Relaxed structures: Pnma PtGe(101) on P63/mmc MnTe(0001)

2 cells of PtGe(101) on 4 of MnTe(0001), with [010] along [01-10]; the film is strained by −1.9% and −4.1% in the plane and +3.4% along its normal. The learned potential PET-MAD placed the film on the substrate, for up to three pairs of terminations. DFT then relaxed up to 6 Å on each side of the interface, with the rest of the substrate held and the rest of the film rigid, and the same atoms of each slab alone.

The interface (24 Ge, 28 Mn, 24 Pt and 28 Te atoms), relaxed in r2SCAN+rVV10:
104
Lattice="-6.169 -3.5617 0 4.1127 -7.1233 0 0 0 50.4" pbc="T T F"
Te -0.286 -9.659 6.816
Te -2.343 -6.098 6.816
Mn -0.413 -7.355 8.363
Mn -2.469 -3.793 8.363
Mn -1.841 -10.557 8.813
Mn -3.897 -6.995 8.813
Te 2.081 -8.295 10.019
Te 0.024 -4.733 10.019
Te -2.061 -8.311 10.541
Te -4.117 -4.749 10.541
Mn 0.094 -7.059 11.958
Mn -1.962 -3.497 11.958
Mn 4.019 -7.175 12.09
Mn 1.962 -3.613 12.09
Te -2.056 -5.936 13.763
Te 2.056 -5.936 13.763
Te -4.113 -2.374 13.763
Te 0 -2.374 13.763
Mn 0 -7.123 15.406
Mn -2.056 -3.562 15.406
Mn 2.056 -3.562 15.406
Mn 0 0 15.406
Te -2.056 -8.31 17.049
Te -4.113 -4.749 17.049
Te 0 -4.749 17.049
Te -2.056 -1.187 17.049
Mn 0 -7.123 18.692
Mn -2.056 -3.562 18.692
Mn 2.056 -3.562 18.692
Mn 0 0 18.692
Te -2.056 -5.936 20.334
Te 2.056 -5.936 20.334
Te -4.113 -2.374 20.334
Te 0 -2.374 20.334
Mn 0 -7.123 21.977
Mn -2.056 -3.562 21.977
Mn 2.056 -3.562 21.977
Mn 0 0 21.977
Te -2.056 -8.31 23.62
Te -4.113 -4.749 23.62
Te 0 -4.749 23.62
Te -2.056 -1.187 23.62
Mn -4.11 -7.09 25.3
Mn -6.13 -3.57 25.312
Mn -2.073 -3.56 25.266
Mn -0.04 -7.13 25.374
Te -3.981 -2.378 26.944
Te -2.014 -5.79 26.95
Te 1.915 -5.994 27.106
Te -0.135 -2.413 27.125
Mn -4.012 -7.013 28.334
Mn -1.905 -10.558 28.389
Mn -2.132 -3.554 29.144
Mn 0.383 -6.699 29.579
Te -1.994 -8.164 29.732
Te -4.515 -4.977 30.16
Pt -2.68 -3.869 31.813
Pt 0.831 -6.564 32.107
Ge 0.193 -8.933 32.159
Ge 3.157 -7.19 32.237
Pt 0.203 -2.17 32.203
Pt -2.266 -8.421 32.305
Ge -1.531 -5.977 32.547
Ge 1.437 -4.253 32.764
Ge -4.165 -5.051 33.766
Ge -1.193 -3.381 33.792
Ge 1.27 -7.505 34.502
Ge -1.81 -9.286 34.568
Pt -3.014 -7.099 34.644
Pt 0.031 -5.404 34.682
Pt -3.51 -2.787 34.678
Pt -0.442 -0.998 34.735
Pt -0.603 -7.804 36.331
Pt 2.469 -6.009 36.328
Pt -4.222 -5.096 36.322
Pt -1.145 -3.32 36.338
Ge 1.263 -3.909 36.443
Ge -1.822 -5.698 36.503
Ge -3.51 -2.787 37.201
Ge -0.425 -1.006 37.201
Ge -2.018 -8.912 38.099
Ge 1.066 -7.131 38.099
Ge -3.726 -5.971 38.815
Ge -0.642 -4.19 38.815
Pt -1.328 -6.563 38.96
Pt 1.756 -4.782 38.96
Pt -4.943 -3.867 38.966
Pt -1.859 -2.086 38.966
Pt -2.027 -8.916 40.566
Pt 1.057 -7.135 40.566
Pt -2.532 -4.477 40.616
Pt 0.552 -2.696 40.616
Ge -3.766 -2.341 40.883
Ge -0.681 -0.56 40.883
Ge -1.347 -6.527 41.513
Ge 1.738 -4.746 41.513
Ge -3.979 -5.539 42.614
Ge -0.894 -3.758 42.614
Pt -2.766 -7.632 43.121
Pt 0.319 -5.851 43.121
Pt -3.319 -3.123 43.134
Pt -0.234 -1.342 43.134
Ge -1.567 -9.712 43.51
Ge 1.517 -7.932 43.51

The strained slab of Pnma PtGe(101) alone (24 Ge and 24 Pt atoms), relaxed in r2SCAN+rVV10:
48
Lattice="-6.169 -3.5617 0 4.1127 -7.1233 0 0 0 25.6" pbc="T T F"
Ge 3.227 -7.339 6.869
Ge 0.058 -8.974 7.176
Pt 0.281 -2.234 7.424
Pt -2.38 -8.617 7.462
Pt 0.968 -6.684 7.463
Pt -2.832 -3.966 7.484
Ge -1.602 -6.097 7.977
Ge 1.456 -4.27 8.111
Ge -4.26 -5.079 9.102
Ge -1.154 -3.285 9.102
Ge -1.839 -9.289 9.749
Ge 1.281 -7.486 9.75
Pt -3 -7.128 9.938
Pt -0.008 -5.399 9.938
Pt -3.573 -2.683 10.013
Pt -0.467 -0.94 10.029
Pt -0.64 -7.751 11.63
Pt 2.441 -5.964 11.62
Pt -4.264 -5.057 11.631
Pt -1.174 -3.273 11.631
Ge 1.226 -3.873 11.746
Ge -1.862 -5.648 11.772
Ge -3.543 -2.741 12.484
Ge -0.459 -0.96 12.484
Ge -2.052 -8.866 13.382
Ge 1.033 -7.085 13.382
Ge -3.759 -5.925 14.098
Ge -0.675 -4.144 14.098
Pt -1.361 -6.517 14.243
Pt 1.723 -4.736 14.243
Pt -4.976 -3.821 14.249
Pt -1.892 -2.04 14.249
Pt -2.06 -8.87 15.849
Pt 1.024 -7.089 15.849
Pt -2.566 -4.431 15.899
Pt 0.519 -2.651 15.899
Ge -3.799 -2.295 16.166
Ge -0.714 -0.514 16.166
Ge -1.38 -6.481 16.796
Ge 1.705 -4.7 16.796
Ge -4.012 -5.493 17.897
Ge -0.927 -3.712 17.897
Pt -2.799 -7.586 18.404
Pt 0.286 -5.806 18.404
Pt -3.352 -3.077 18.417
Pt -0.268 -1.296 18.417
Ge -1.601 -9.666 18.793
Ge 1.484 -7.886 18.793

The interface (24 Ge, 28 Mn, 24 Pt and 28 Te atoms), relaxed in r2SCAN+rVV10:
104
Lattice="-6.169 -3.5617 0 4.1127 -7.1233 0 0 0 50.4" pbc="T T F"
Te -0.286 -9.659 6.738
Te -2.343 -6.098 6.738
Mn -0.413 -7.355 8.285
Mn -2.469 -3.793 8.285
Mn -1.841 -10.557 8.735
Mn -3.897 -6.995 8.735
Te 2.081 -8.295 9.941
Te 0.024 -4.733 9.941
Te -2.061 -8.311 10.463
Te -4.117 -4.749 10.463
Mn 0.094 -7.059 11.88
Mn -1.962 -3.497 11.88
Mn 4.019 -7.175 12.011
Mn 1.962 -3.613 12.011
Te -2.056 -5.936 13.685
Te 2.056 -5.936 13.685
Te -4.113 -2.374 13.685
Te 0 -2.374 13.685
Mn 0 -7.123 15.327
Mn -2.056 -3.562 15.327
Mn 2.056 -3.562 15.327
Mn 0 0 15.327
Te -2.056 -8.31 16.97
Te -4.113 -4.749 16.97
Te 0 -4.749 16.97
Te -2.056 -1.187 16.97
Mn 0 -7.123 18.613
Mn -2.056 -3.562 18.613
Mn 2.056 -3.562 18.613
Mn 0 0 18.613
Te -2.056 -5.936 20.256
Te 2.056 -5.936 20.256
Te -4.113 -2.374 20.256
Te 0 -2.374 20.256
Mn 0 -7.123 21.899
Mn -2.056 -3.562 21.899
Mn 2.056 -3.562 21.899
Mn 0 0 21.899
Te -2.056 -8.31 23.542
Te -4.113 -4.749 23.542
Te 0 -4.749 23.542
Te -2.056 -1.187 23.542
Mn -4.081 -7.085 25.233
Mn 0.002 -7.136 25.249
Mn -2.046 -3.581 25.219
Mn 4.061 -7.145 25.251
Te -4.104 -2.477 26.828
Te -1.987 -5.868 26.927
Te 2.004 -5.948 26.934
Te -0.054 -2.393 27.054
Mn -4.01 -6.974 28.467
Mn 0.303 -7.443 28.585
Mn -2.142 -3.418 28.703
Mn -0.081 -0.087 28.71
Te -2.014 -8.269 29.834
Te -4.25 -4.929 30.409
Ge 1.572 -8.551 30.618
Pt -1.982 -3.814 31.303
Ge 3.514 -7.396 31.646
Ge 1.629 -4.825 32.263
Ge -1.546 -6.082 32.385
Pt 0.485 -2.691 32.392
Pt -2.076 -8.632 32.451
Pt 0.741 -7.086 32.515
Ge -1.557 -2.866 33.778
Ge -4.484 -4.643 34.124
Pt -3.851 -2.313 34.141
Pt -0.731 -0.516 34.109
Pt -3.342 -6.751 34.155
Pt -0.191 -4.875 34.205
Ge -2.094 -8.821 34.973
Ge 0.981 -7.086 34.987
Ge -1.636 -6.057 35.869
Ge 1.466 -4.285 35.949
Ge -3.314 -3.138 36.494
Ge -0.222 -1.428 36.476
Pt 2.683 -6.425 36.728
Pt -0.434 -8.152 36.762
Pt -3.98 -5.513 36.772
Pt -0.934 -3.759 36.791
Pt -1.632 -6.083 38.4
Pt 1.453 -4.302 38.4
Pt -5.216 -3.44 38.355
Pt -2.131 -1.659 38.355
Ge -2.322 -8.452 38.575
Ge 0.763 -6.671 38.575
Ge -4.019 -5.517 39.264
Ge -0.935 -3.736 39.264
Ge -3.551 -2.759 40.171
Ge -0.467 -0.978 40.171
Ge -1.142 -6.934 40.947
Ge 1.942 -5.153 40.947
Pt -1.797 -9.364 40.971
Pt 1.288 -7.583 40.971
Pt -2.381 -4.799 41.012
Pt 0.703 -3.018 41.012
Pt -3.007 -7.265 42.565
Pt 0.078 -5.485 42.565
Pt -3.555 -2.762 42.701
Pt -0.47 -0.982 42.701
Ge -4.218 -5.179 43.019
Ge -1.134 -3.398 43.019
Ge -1.836 -9.297 43.507
Ge 1.248 -7.516 43.507

The strained slab of Pnma PtGe(101) alone (24 Ge and 24 Pt atoms), relaxed in r2SCAN+rVV10:
48
Lattice="-6.169 -3.5617 0 4.1127 -7.1233 0 0 0 25.6" pbc="T T F"
Ge -3.813 -2.304 6.892
Ge -0.728 -0.522 6.892
Ge -1.414 -6.462 7.363
Ge 1.673 -4.679 7.364
Pt -2.082 -8.864 7.736
Pt 1.003 -7.083 7.735
Pt -2.63 -4.371 7.775
Pt 0.47 -2.581 7.775
Pt -0.19 -5.016 9.347
Pt -3.273 -6.798 9.35
Ge -4.497 -4.681 9.4
Ge -1.412 -2.901 9.382
Pt -3.822 -2.285 9.453
Pt -0.74 -0.505 9.453
Ge -2.093 -8.845 10.236
Ge 0.991 -7.063 10.236
Ge -1.62 -6.099 11.113
Ge 1.463 -4.319 11.113
Ge -3.298 -3.191 11.809
Ge -0.216 -1.412 11.809
Pt -0.412 -8.195 12.005
Pt 2.673 -6.414 12.005
Pt -3.982 -5.569 12.009
Pt -0.897 -3.789 12.009
Pt -1.613 -6.109 13.643
Pt 1.471 -4.328 13.643
Pt -5.197 -3.466 13.598
Pt -2.113 -1.686 13.598
Ge -2.304 -8.478 13.818
Ge 0.781 -6.698 13.818
Ge -4.001 -5.543 14.508
Ge -0.916 -3.762 14.508
Ge -3.533 -2.785 15.415
Ge -0.448 -1.004 15.415
Pt -1.778 -9.39 16.214
Pt 1.306 -7.609 16.214
Ge -1.124 -6.96 16.191
Ge 1.961 -5.179 16.191
Pt -2.363 -4.825 16.255
Pt 0.722 -3.045 16.255
Pt -2.988 -7.292 17.808
Pt 0.096 -5.511 17.808
Pt -3.537 -2.789 17.945
Pt -0.452 -1.008 17.945
Ge -4.2 -5.205 18.263
Ge -1.116 -3.424 18.263
Ge -1.818 -9.323 18.75
Ge 1.267 -7.542 18.75
